Relaxed structures: amorphous SiO2/HfO2 with an oxide layer of 50% Al and 50% Pa

Each slab has the added oxide between SiO2 below and HfO2 above. Learned potentials melted, quenched and relaxed it. DFT then relaxed only its middle, for up to 12 steps.

A slab (Al4Hf24O112Pa4Si24), relaxed in r2SCAN:
168
Lattice="10.5 0 0 0 10.5 0 0 0 29" pbc="T T F"
O 2.688 8.373 5.197
O 5.634 8.903 5.237
O 8.114 7.74 5.294
O 8.917 5.226 5.529
O 0.233 7.231 5.518
O 9.83 2.774 5.742
O 7.098 3.295 5.945
O 2.514 5.866 5.867
Si 4.132 8.754 5.899
O 1.936 1.716 6.017
Si 9.237 6.753 5.957
Si 1.753 7.309 6.044
Si 7.04 8.724 6.041
O 4.581 2.198 6.207
Si 8.638 3.799 6.242
O 4.945 4.82 6.187
O 7.721 10.191 6.26
O 3.812 10.216 6.507
O 10.269 0.332 6.613
Si 0.407 1.832 6.569
Si 5.612 3.394 6.611
Si 3.354 1.25 6.718
Si 3.883 5.871 6.762
O 4.424 7.41 6.787
Si 8.854 0.055 7.373
O 9.16 6.843 7.58
O 6.888 8.104 7.562
O 1.863 7.658 7.664
O 8.757 3.938 7.869
O 0.353 2.418 8.107
O 8.46 1.379 8.223
O 5.71 3.415 8.215
O 3.043 1.366 8.287
O 3.432 5.638 8.317
Si 8.254 7.881 8.434
O 9.001 9.326 8.417
Si 9.342 2.672 8.7
Si 2.546 6.866 8.942
O 1.34 5.921 9.644
Si 5.598 3.145 9.805
Si 3.197 1.543 9.891
O 8.241 7.405 9.949
O 9.725 3.363 10.109
O 2.875 7.955 10.084
O 6.339 1.729 10.21
O 4.026 2.92 10.164
O 4.145 0.32 10.416
Al 0.213 4.803 10.443
O 6.172 4.386 10.687
O 1.824 1.663 10.765
O 0.211 8.254 10.847
O 6.452 9.534 10.922
Si 5.651 0.473 11.015
Si 9.395 7.344 11.106
Si 1.771 8.062 11.294
O 9.702 5.836 11.428
O 3.967 5.439 11.453
O 6.102 6.957 11.594
O 1.459 4.117 11.686
Si 5.564 5.423 11.795
Si 6.777 8.357 12.002
Si 1.319 2.426 12.126
O 2.2 9.305 12.232
Si 2.581 5.291 12.267
O 1.876 6.753 12.282
O 8.47 8.147 12.268
O 10.283 2.069 12.534
O 5.608 0.822 12.586
O 5.928 5.027 13.329
O 2.275 2.203 13.385
O 6.543 8.808 13.535
O 8.622 0.239 13.664
Si 9.171 1.796 13.723
O 7.887 2.763 13.738
O 2.95 4.819 13.723
Al 8.919 8.994 13.9
O 0.087 8.325 14.078
Pa 2.3 8.973 14.312
Al 6.657 3.797 14.435
O 3.879 7.53 14.389
Pa 5.922 0.288 14.593
O 5.279 2.645 14.759
O 3.862 10.393 14.804
O 9.966 2.084 15.134
Pa 3.195 3.268 15.13
O 0.578 10.255 15.425
Pa 5.34 6.68 15.578
O 8.65 8.6 15.648
O 7.029 4.957 15.76
Al 10.439 8.628 15.97
O 6.984 0.995 16.138
Si 0.431 1.211 16.065
O 1.761 4.364 16.078
O 6.008 8.696 16.123
O 4.221 5.057 16.168
O 1.738 8.083 16.153
O 1.962 1.723 16.264
Hf 7.532 8.443 17.524
O 0.005 1.124 17.63
O 6.21 6.616 17.578
O 10.466 8.781 17.737
O 3.602 3.109 17.783
O 6.287 3.274 17.808
O 8.794 3.284 17.807
Hf 2.562 5.048 17.783
O 8.681 6.721 17.8
O 3.638 6.947 17.774
Hf 7.514 4.94 17.884
Hf 7.535 1.628 17.982
O 8.246 10.214 18.041
O 2.995 10.23 18.121
Hf 2.071 8.317 18.282
Hf 2.127 1.693 18.396
O 1.187 6.386 18.468
O 1.274 3.62 18.666
O 5.939 8.701 18.988
O 5.926 1.226 19.148
Hf 4.949 3.27 19.311
Hf 4.979 6.794 19.325
Hf 9.973 10.193 19.324
Hf 10.036 3.098 19.416
Hf 9.977 6.964 19.375
Hf 4.625 10.194 19.418
O 6.188 5.066 19.522
O 3.633 5.012 19.673
O 8.694 1.515 19.81
O 9.086 5.006 19.758
O 0.788 1.333 19.862
O 3.56 1.586 19.884
O 3.552 8.388 19.882
O 8.702 8.499 19.854
O 0.85 8.632 19.885
O 9.927 3.246 21.493
O 4.676 3.253 21.491
O 4.682 6.746 21.491
O 9.931 6.748 21.49
O 4.681 10.244 21.494
O 9.93 10.245 21.493
O 2.151 3.246 21.688
O 7.401 3.247 21.687
O 2.157 6.749 21.683
O 7.406 6.748 21.69
O 2.154 10.247 21.688
O 7.404 10.246 21.684
Hf 3.267 1.497 21.977
Hf 8.518 1.497 21.977
Hf 3.27 4.998 21.975
Hf 8.518 4.997 21.976
Hf 3.273 8.498 21.977
Hf 8.523 8.497 21.978
Hf 0.681 3.246 23.077
Hf 5.93 3.247 23.074
Hf 0.688 6.747 23.072
Hf 5.935 6.747 23.077
Hf 0.685 10.245 23.076
Hf 5.938 10.245 23.075
O 4.641 1.503 23.446
O 9.89 1.498 23.45
O 9.891 5 23.447
O 1.831 1.496 23.504
O 7.081 1.495 23.5
O 1.831 4.997 23.498
O 4.638 5 23.451
O 7.08 4.996 23.501
O 1.838 8.495 23.5
O 4.646 8.496 23.451
O 7.087 8.498 23.502
O 9.897 8.498 23.45

A slab (Al4Hf24O112Pa4Si24), relaxed in r2SCAN:
168
Lattice="10.5 0 0 0 10.5 0 0 0 29" pbc="T T F"
O 8.064 9.692 5.231
O 6.904 7.275 5.472
O 8.141 2.042 5.672
O 1.685 6.778 5.742
O 9.667 7.594 5.746
O 1.143 9.414 5.735
O 4.306 6.373 5.868
Si 8.178 8.204 5.936
O 1.596 1.596 6.049
O 2.412 4.269 6.11
Si 8.206 0.493 6.225
Si 0.683 7.931 6.269
O 10.346 3.455 6.424
Si 2.838 5.842 6.395
Si 5.647 7.048 6.524
Si 0.858 0.258 6.617
O 9.749 0.4 6.74
Si 1.409 3.101 6.683
Si 8.802 3.103 6.748
O 8.108 4.556 6.923
O 6.993 0.261 7.32
O 5.395 8.51 7.253
O 7.948 8.412 7.556
O 6.148 6.028 7.672
O 0.767 7.976 7.9
O 2.857 6.079 7.989
Si 6.639 9.309 7.989
O 8.52 2.298 8.145
O 1.36 10.481 8.14
Si 7.375 5.182 8.241
O 1.627 2.932 8.27
Si 0.899 9.18 8.991
O 6.852 3.969 9.174
O 8.351 6.013 9.226
Si 7.426 2.49 9.38
Si 2.846 5.959 9.629
O 7.033 9.238 9.583
O 9.924 9.369 9.562
O 6.173 1.516 9.738
Si 1.566 3.286 9.839
O 2.652 4.426 9.973
O 4.404 6.139 10.053
O 2.109 9.156 10.095
O 0.05 3.766 10.183
Si 8.511 9.203 10.354
O 1.791 6.734 10.614
O 4.08 0.299 10.799
O 8.212 2.592 10.758
Si 8.188 6.235 10.815
O 2.055 2.319 11.033
O 4.744 8.41 11.005
Si 5.305 1.315 11.121
O 8.846 7.712 11.072
Si 3.423 9.366 11.102
Si 9.484 3.369 11.335
O 6.67 6.426 11.346
Si 5.098 6.863 11.292
O 8.484 10.413 11.345
O 4.589 2.68 11.617
O 8.817 4.948 11.684
Si 3.08 2.779 12.248
O 6.208 0.786 12.349
O 10.056 2.254 12.331
Pa 0.923 7.871 12.431
Al 9.554 0.579 12.535
O 2.744 8.977 12.512
O 0.21 9.74 12.618
O 4.577 6.428 12.763
O 2.998 4.307 12.862
O 2.741 1.83 13.468
O 9.66 6.813 13.49
Si 3.385 5.692 13.58
O 2.029 6.565 13.681
Si 6.891 0.943 13.801
O 8.455 0.415 13.942
O 9.488 3.86 14.199
Pa 8.341 5.513 14.253
O 6.769 2.42 14.396
O 6.236 10.281 14.77
O 7.092 7.387 14.869
O 4.058 5.617 15.11
Al 2.665 1.909 15.187
O 10.188 8.853 15.174
O 0.713 1.54 15.419
O 6.616 4.988 15.49
O 4.417 1.915 15.631
O 2.764 0.063 15.725
Al 5.637 6.634 15.713
Pa 8.153 9.129 15.78
Hf 10.4 3.322 15.906
O 2.066 3.667 15.924
O 4.58 8.223 16.03
O 9.745 5.357 16.133
Hf 0.816 10.196 16.107
Hf 4.799 10.454 16.211
Hf 6.154 2.964 16.265
O 8.478 2.814 16.619
Al 3.246 4.865 16.561
O 9.41 10.293 17.125
O 6.139 1.168 17.3
O 4.509 3.887 17.271
O 8.57 7.408 17.272
O 6.641 9.296 17.25
Si 9.611 6.188 17.509
O 3.085 6.341 17.591
O 5.894 6.621 17.576
O 0.091 3.227 17.977
O 0.521 6.721 17.974
Hf 4.334 7.931 18.009
O 1.244 10.16 18.055
O 4.212 10.028 18.208
O 6.675 3.48 18.306
Hf 8.546 3.054 18.557
O 8.727 5.321 18.638
Hf 6.556 0.01 19.035
O 8.283 1.149 19.219
O 3.044 1.851 19.241
Hf 4.822 3.42 19.227
Hf 9.817 10.132 19.186
Pa 7.194 6.907 19.254
O 2.976 4.538 19.363
Hf 1.877 6.42 19.37
O 8.124 8.952 19.421
Hf 1.489 3.152 19.463
O 2.911 8.236 19.464
Hf 2.54 10.332 19.506
O 5.661 8.367 19.724
O 0.472 1.313 19.925
O 5.552 1.532 19.933
O 5.688 5.181 19.934
O 0.551 4.958 19.99
O 0.361 8.658 19.978
O 1.715 3.259 21.534
O 6.971 3.256 21.542
O 6.97 6.749 21.539
O 1.719 6.755 21.534
O 1.715 10.252 21.533
O 6.964 10.258 21.541
O 4.44 3.255 21.727
O 9.691 3.259 21.738
O 4.443 6.755 21.735
O 9.692 6.758 21.731
O 4.439 10.258 21.736
O 9.685 10.255 21.725
Hf 0.301 1.505 22.014
Hf 5.555 1.507 22.025
Hf 0.306 5.009 22.019
Hf 5.557 5.004 22.022
Hf 0.305 8.509 22.015
Hf 5.553 8.506 22.022
Hf 2.967 3.254 23.118
Hf 8.219 3.256 23.129
Hf 2.967 6.754 23.122
Hf 8.22 6.755 23.123
Hf 2.964 10.255 23.12
Hf 8.219 10.254 23.122
O 1.668 1.505 23.486
O 4.109 1.51 23.546
O 6.921 1.509 23.501
O 9.363 1.501 23.542
O 1.669 5.01 23.496
O 4.112 5.001 23.541
O 6.922 5.005 23.5
O 9.365 5.01 23.547
O 1.672 8.507 23.491
O 4.113 8.504 23.546
O 6.924 8.505 23.492
O 9.366 8.508 23.544

A slab (Al4Hf24O112Pa4Si24), relaxed in r2SCAN:
168
Lattice="10.5 0 0 0 10.5 0 0 0 29" pbc="T T F"
O 3.106 8.949 5.093
O 0.48 10.253 5.122
O 5.95 8.423 5.244
O 4.925 0.256 5.574
O 8.492 9.428 5.681
O 8.967 1.576 5.822
Si 4.584 9.181 5.771
Si 1.683 9.349 5.816
O 7.892 6.78 5.919
Si 9.61 0.079 6
Si 7.364 8.308 6.088
O 0.907 7.991 6.21
O 6.48 2.259 6.337
O 8.209 4.13 6.513
O 10.202 5.732 6.632
Si 8.014 2.541 6.745
Si 5.309 1.259 6.778
Si 8.597 5.654 6.863
O 3.987 2.076 7.146
O 2.145 10.183 7.128
Si 0.682 6.831 7.288
O 4.511 8.769 7.365
O 10.131 0.107 7.558
O 2.105 6.207 7.66
O 7.072 8.589 7.672
O 5.833 0.377 8.041
Si 1.116 0.447 8.121
O 1.533 2.036 8.106
O 8.243 2.182 8.316
Si 3.064 2.583 8.344
Si 5.747 9.278 8.31
O 3.358 4.165 8.412
O 8.265 6.064 8.413
O 0.012 7.313 8.693
Si 2.675 5.5 8.979
O 3.635 1.612 9.525
Si 9.186 6.827 9.512
O 1.081 10.487 9.638
O 1.377 4.949 9.791
O 5.725 9.068 9.906
Si 8.101 1.932 9.959
O 3.625 6.254 10.036
O 7.779 0.425 10.332
O 2.722 8.594 10.373
O 8.602 7.996 10.492
O 6.795 2.768 10.578
O 9.607 5.764 10.668
O 9.476 2.38 10.814
O 1.648 2.553 10.865
Si 1.728 9.739 10.859
Si 3.078 1.872 10.983
Si 0.595 5.369 11.129
Al 6.576 9.984 11.137
Si 3.003 7.219 11.181
O 4.19 2.809 11.648
O 2.672 0.397 11.697
O 1.501 6.635 11.659
Si 0.283 2.617 11.773
Si 5.801 3.162 11.785
O 0.635 9.255 11.882
O 5.936 4.734 11.999
Si 8.364 7.881 12.112
O 0.365 4.2 12.225
O 5.428 0.138 12.317
O 7.083 6.931 12.334
O 3.811 7.481 12.519
O 7.657 9.309 12.558
O 0.625 1.653 13.034
Si 6.614 5.634 13.148
O 6.026 2.461 13.246
O 9.581 7.537 13.153
Al 0.728 8.21 13.294
Al 1.953 0.576 13.431
Si 5.167 1.105 13.56
O 7.986 5.06 13.831
O 3.555 1.204 14.016
O 1.8 9.476 14.125
O 1.684 6.988 14.202
O 5.496 5.828 14.325
O 5.267 8.552 14.593
Hf 7.099 9.386 14.637
Pa 3.467 7.739 14.665
O 5.762 0.591 14.991
O 8.68 0.186 15.15
O 7.737 7.548 15.219
Pa 8.987 5.932 15.472
O 0.219 4.659 15.557
O 4.157 3.279 15.802
O 3.333 5.742 16.049
Hf 5.21 4.891 16.087
O 10.374 7.513 16.134
Hf 2.021 4.138 16.186
O 2.039 2.092 16.371
O 7.221 4.542 16.42
Pa 3.922 1.164 16.497
O 3.588 9.518 16.48
Si 8.361 0.341 16.699
O 7.138 9.72 16.791
O 8.265 1.74 17.519
O 5.609 1.925 17.767
O 9.331 10.134 17.858
O 2.005 7.214 18.035
O 5.23 7.334 17.98
O 8.562 7.259 18.025
Pa 0.133 8.326 17.993
O 1.497 4.388 18.09
O 5.344 4.6 18.125
Hf 7.082 3.408 18.221
O 1.759 9.821 18.201
O 9.021 4.356 18.334
Hf 6.846 8.471 18.44
Hf 3.545 8.625 18.488
O 5.234 9.842 18.518
Al 0.054 3.621 18.811
O 3.398 1.57 18.921
O 0.107 1.944 19.304
Hf 8.825 0.747 19.631
Hf 5.289 0.954 19.604
Hf 1.755 0.64 19.687
Hf 1.941 5.864 19.672
Hf 5.217 5.902 19.663
Hf 8.715 5.963 19.683
O 0.045 7.026 19.71
O 7.132 1.94 19.84
O 3.582 7.16 19.949
O 7.061 4.587 20.044
O 6.958 7.086 19.954
O 7.327 9.828 19.959
O 10.49 9.942 20.149
O 0.151 4.614 20.236
O 3.528 4.654 20.17
O 3.398 9.865 20.195
O 1.806 0.552 21.779
O 5.307 0.551 21.782
O 8.807 0.552 21.782
O 1.808 5.804 21.788
O 5.307 5.799 21.785
O 8.81 5.804 21.785
O 1.81 3.276 21.977
O 5.309 3.273 21.979
O 8.81 3.276 21.982
O 1.81 8.524 21.98
O 5.31 8.523 21.977
O 8.808 8.524 21.979
Hf 0.059 4.391 22.27
Hf 3.56 4.39 22.267
Hf 7.06 4.388 22.267
Hf 0.058 9.639 22.263
Hf 3.561 9.637 22.262
Hf 7.06 9.639 22.265
Hf 1.809 1.801 23.365
Hf 5.308 1.801 23.368
Hf 8.809 1.801 23.368
Hf 1.808 7.053 23.373
Hf 5.309 7.052 23.369
Hf 8.808 7.052 23.369
O 0.059 0.506 23.735
O 3.559 0.505 23.733
O 7.06 0.505 23.739
O 0.058 5.758 23.744
O 3.561 5.756 23.741
O 7.059 5.756 23.738
O 0.062 2.946 23.792
O 3.559 2.947 23.793
O 7.058 2.946 23.794
O 0.058 8.2 23.792
O 3.56 8.198 23.793
O 7.057 8.197 23.793

A slab (Al4Hf24O112Pa4Si24), relaxed in r2SCAN:
168
Lattice="10.5 0 0 0 10.5 0 0 0 29" pbc="T T F"
O 5.563 3.87 5.109
O 8.309 4.967 5.123
O 2.836 3.386 5.343
O 0.028 6.51 5.382
O 0.514 9.245 5.498
O 0.252 3.848 5.606
O 1.137 1.319 5.801
Si 7.028 4.199 5.811
Si 9.777 5.136 5.845
O 6.629 0.207 6.003
O 9.182 0.542 6.022
O 7.637 2.713 6.019
Si 4.324 3.213 5.985
O 4.456 1.588 6.114
Si 1.472 2.885 6.079
Si 0.607 7.782 6.212
O 4.326 9.26 6.162
Si 0.201 0.11 6.333
Si 7.81 1.194 6.519
O 2.194 7.564 6.531
Si 5.103 0.162 6.555
O 6.644 5.121 7.106
Si 3.623 8.075 7.101
O 4.559 6.758 7.315
O 4.365 4.037 7.407
O 9.522 5.233 7.432
O 10.154 7.907 7.536
O 1.792 2.909 7.671
Si 5.218 5.362 7.874
O 0.399 10.289 7.955
O 7.838 1.337 8.12
O 5.194 0.178 8.163
O 3.38 8.829 8.527
Si 10.381 8.952 8.768
Si 8.807 5.452 8.876
O 10.23 2.176 9.236
Si 8.592 2.309 9.224
Si 1.294 2.653 9.177
O 8.318 3.935 9.228
O 7.54 6.475 9.227
Si 4.642 9.564 9.216
O 5.202 5.09 9.431
O 5.702 8.36 9.487
O 9.983 6.167 9.764
O 1.189 8.592 9.787
O 9.19 9.216 9.817
O 2.364 1.663 9.902
O 1.458 4.08 9.92
Si 6.666 7.35 10.28
O 7.849 1.793 10.537
O 4.11 10.252 10.557
Si 4.969 4.961 11.001
Si 3.002 0.799 11.112
Si 10.181 6.459 11.34
Si 1.922 4.511 11.402
O 3.433 5.086 11.397
O 5.832 6.321 11.379
O 7.361 8.184 11.439
Si 1.427 8.828 11.379
O 5.569 3.676 11.748
Al 8.837 9.117 11.674
O 1.696 10.449 11.691
O 1.025 5.768 11.843
O 10.403 8.082 11.834
O 8.887 5.837 12.035
Si 8.032 1.565 12.114
O 3.868 1.643 12.206
O 8.917 0.245 12.328
O 2.472 8.118 12.325
O 1.696 3.244 12.374
O 8.891 2.842 12.693
O 6.535 1.497 12.752
Si 5.196 2.426 12.784
Al 8.903 4.532 13.168
O 8.452 8.381 13.519
Pa 6.448 7.015 13.629
O 4.872 8.189 13.553
Al 3.147 7.917 13.946
Pa 0.569 2.372 13.972
O 10.364 4.417 14.107
O 7.65 5.17 14.182
O 4.928 2.964 14.264
O 2.405 6.382 14.52
O 5.191 5.768 14.691
Si 8.961 8.141 15.024
O 9.673 1.828 15.28
O 9.86 6.788 15.294
O 1.655 0.935 15.354
O 1.799 3.473 15.395
O 2.976 8.83 15.446
Al 5.131 4.182 15.51
O 7.545 7.495 15.653
O 9.706 9.359 15.683
Pa 1.173 5.577 15.858
Hf 8.211 5.557 16.152
O 6.638 4.277 16.51
Hf 10.263 0.449 16.67
Hf 2.598 2.026 16.719
O 3.9 3.685 16.753
O 9.867 4.601 16.767
O 1.614 7.139 17.387
Pa 3.047 8.961 17.514
O 3.971 0.717 17.599
O 0.815 2.158 17.719
O 8.79 0.577 17.876
O 4.881 8.367 18.023
O 1.27 10.215 17.96
O 7.986 5.996 18.092
O 1.553 4.801 18.246
O 4.952 5.649 18.371
Hf 6.649 4.38 18.599
Hf 10.22 3.822 18.7
O 8.22 3.149 18.833
Hf 3.508 4.24 18.785
O 5.27 3.068 19.199
O 2.819 2.43 19.328
Hf 1.293 6.67 19.53
O 10.152 7.759 19.508
Hf 4.668 1.162 19.558
O 2.94 7.889 19.558
Hf 1.252 0.991 19.68
Hf 8.478 1.238 19.692
Hf 4.953 7.16 19.717
Hf 8.347 6.999 19.842
O 6.723 8.065 19.935
O 6.553 0.543 20.018
O 10.3 2.422 20.043
O 10.114 5.27 20.098
O 3.084 0.034 20.182
O 10.045 10.491 20.236
O 3.084 5.443 20.266
O 6.721 5.454 20.271
O 1.343 1.304 21.833
O 4.847 1.302 21.832
O 8.346 1.306 21.833
O 1.351 6.555 21.846
O 4.85 6.554 21.846
O 8.353 6.559 21.852
O 1.347 4.028 22.037
O 4.849 4.027 22.035
O 8.349 4.031 22.041
O 1.351 9.275 22.03
O 4.849 9.273 22.03
O 8.35 9.277 22.038
Hf 3.099 5.143 22.326
Hf 6.599 5.145 22.331
Hf 10.1 5.146 22.334
Hf 3.1 10.391 22.312
Hf 6.598 10.391 22.316
Hf 10.101 10.393 22.314
Hf 1.346 2.553 23.421
Hf 4.847 2.553 23.419
Hf 8.346 2.553 23.422
Hf 1.353 7.808 23.428
Hf 4.85 7.807 23.429
Hf 8.352 7.81 23.434
O 3.097 1.26 23.784
O 6.596 1.258 23.789
O 10.094 1.258 23.789
O 3.097 3.701 23.85
O 3.102 6.511 23.801
O 6.6 6.512 23.806
O 10.107 6.512 23.809
O 3.101 8.956 23.849
O 6.598 8.955 23.85
O 10.104 8.956 23.848
O 6.596 3.7 23.854
O 10.097 3.7 23.855

A slab (Al4Hf24O112Pa4Si24), relaxed in r2SCAN:
168
Lattice="10.5 0 0 0 10.5 0 0 0 29" pbc="T T F"
O 8.124 0.929 5.158
O 7.974 6.078 5.302
O 0.269 1.223 5.43
O 9.106 3.44 5.358
O 7.489 8.835 5.375
O 5.513 0.102 5.471
Si 9.298 1.867 5.796
Si 7.098 10.354 5.819
O 2.879 0.58 5.97
O 4.642 2.486 6.063
Si 8.251 4.642 6.08
O 5.643 7.14 6.095
Si 7.268 7.373 6.055
O 1.047 9.253 6.234
O 6.774 4.021 6.28
O 4.247 4.987 6.317
Si 1.318 0.357 6.35
Si 4.408 0.924 6.354
O 2.831 7.26 6.414
Si 5.257 3.793 6.749
Si 4.265 6.544 6.737
Si 1.547 7.996 7.141
O 7.22 0.104 7.431
O 9.171 1.807 7.416
O 0.276 7.023 7.423
O 9.016 5.047 7.47
O 8.074 7.434 7.489
O 4.71 0.629 7.944
O 1.049 0.831 7.887
Si 9.333 6.546 8.043
O 5.75 8.758 8.248
O 5.366 3.629 8.362
O 4.401 6.579 8.359
O 2.059 8.61 8.548
Si 6.03 10.327 8.485
Si 10.263 1.562 8.568
O 2.837 3.448 8.921
O 0.198 2.984 9.187
Si 5.196 7.669 9.298
O 9.496 0.576 9.563
Si 4.412 3.383 9.632
O 9.134 6.754 9.671
O 6.357 0.008 10.008
Si 1.577 3.284 9.969
O 6.53 7.259 10.119
Si 2.424 8.43 10.104
O 4.049 8.298 10.295
O 5.232 2.217 10.494
Si 8.061 7.509 10.685
O 4.327 4.485 10.805
O 1.714 7.154 10.756
O 1.876 9.782 10.784
O 1.837 1.95 10.869
O 1.373 4.577 10.88
O 8.546 9.073 10.867
Si 8.985 0.118 11.008
Si 6.133 1.064 11.213
Si 1.425 0.571 11.609
O 7.788 1.114 11.629
Si 1.644 5.907 11.786
O 10.291 0.583 11.927
O 7.952 6.936 12.198
O 5.269 0.393 12.377
Si 4.377 4.862 12.388
O 5.738 5.643 12.615
O 3.049 5.742 12.588
O 0.497 6.077 12.871
O 2.32 0.578 12.953
Si 6.658 6.832 13.202
O 5.767 8.197 13.222
O 10.222 8.867 13.357
O 4.32 3.651 13.504
O 6.72 2.528 13.656
Pa 4.267 9.597 13.73
O 0.562 3.352 13.847
O 8.655 4.245 13.751
O 2.707 8.448 13.776
Al 10.29 4.97 13.97
Pa 8.852 2.072 14.089
Si 5.423 2.896 14.516
Pa 1.998 1.978 14.66
O 7.054 6.468 14.714
O 0.204 0.87 14.841
O 7.955 0.491 14.885
O 4.507 1.601 14.942
Pa 0.594 8.83 14.947
O 9.812 5.783 15.464
O 2.781 10.498 15.535
Hf 8.03 5.02 15.639
O 5.599 9.827 15.739
O 5.929 3.677 15.871
O 8.937 3.061 16.029
Al 7.397 9.8 16.012
O 8.905 8.756 16.098
O 2.338 3.229 16.158
Al 4.306 0.453 16.43
O 1.614 7.849 16.418
O 4.288 1.827 17.626
O 7.629 4.803 17.701
O 7.571 10.117 17.774
O 0.51 1.896 17.856
O 3.865 9.916 17.856
O 7.467 2.215 18.043
Hf 5.749 3.272 18.027
O 0.52 4.43 17.973
O 3.955 4.432 18.046
O 0.471 9.521 18.037
Hf 9.331 3.087 18.106
Hf 2.41 8.498 18.135
Hf 9.043 8.626 18.122
Hf 2.204 3.221 18.157
O 4.225 7.438 18.188
O 7.222 7.575 18.228
Al 5.692 8.158 18.876
O 9.463 6.902 19.128
O 2.064 6.884 19.311
Hf 0.528 0.526 19.412
Hf 7.502 5.872 19.446
Hf 4.048 0.613 19.485
Hf 7.472 0.729 19.475
O 2.333 1.698 19.548
Hf 0.473 5.65 19.52
Hf 3.981 5.821 19.473
O 9.3 1.686 19.656
O 5.689 1.762 19.711
O 5.888 4.425 19.756
O 2.238 4.416 19.949
O 9.185 4.419 19.886
O 5.731 9.64 19.851
O 2.283 9.653 19.916
O 9.129 9.683 19.895
O 5.732 6.846 20.059
O 0.491 0.288 21.573
O 3.991 0.295 21.569
O 7.491 0.296 21.571
O 0.495 5.538 21.576
O 3.992 5.547 21.574
O 7.491 5.548 21.576
O 0.493 3.012 21.767
O 3.992 3.021 21.77
O 7.495 3.022 21.764
O 0.492 8.262 21.758
O 3.993 8.269 21.771
O 7.491 8.269 21.77
Hf 2.242 4.134 22.059
Hf 5.743 4.138 22.055
Hf 9.246 4.136 22.058
Hf 2.241 9.383 22.051
Hf 5.742 9.386 22.057
Hf 9.243 9.385 22.052
Hf 0.491 1.545 23.158
Hf 3.991 1.548 23.155
Hf 7.492 1.552 23.154
Hf 0.492 6.8 23.156
Hf 3.991 6.798 23.16
Hf 7.492 6.801 23.161
O 2.241 0.253 23.523
O 5.739 0.258 23.526
O 9.241 0.255 23.524
O 2.245 5.505 23.53
O 5.74 5.507 23.529
O 9.242 5.507 23.529
O 2.24 2.695 23.587
O 5.744 2.698 23.579
O 9.242 2.697 23.584
O 2.237 7.947 23.582
O 5.742 7.949 23.588
O 9.246 7.949 23.581
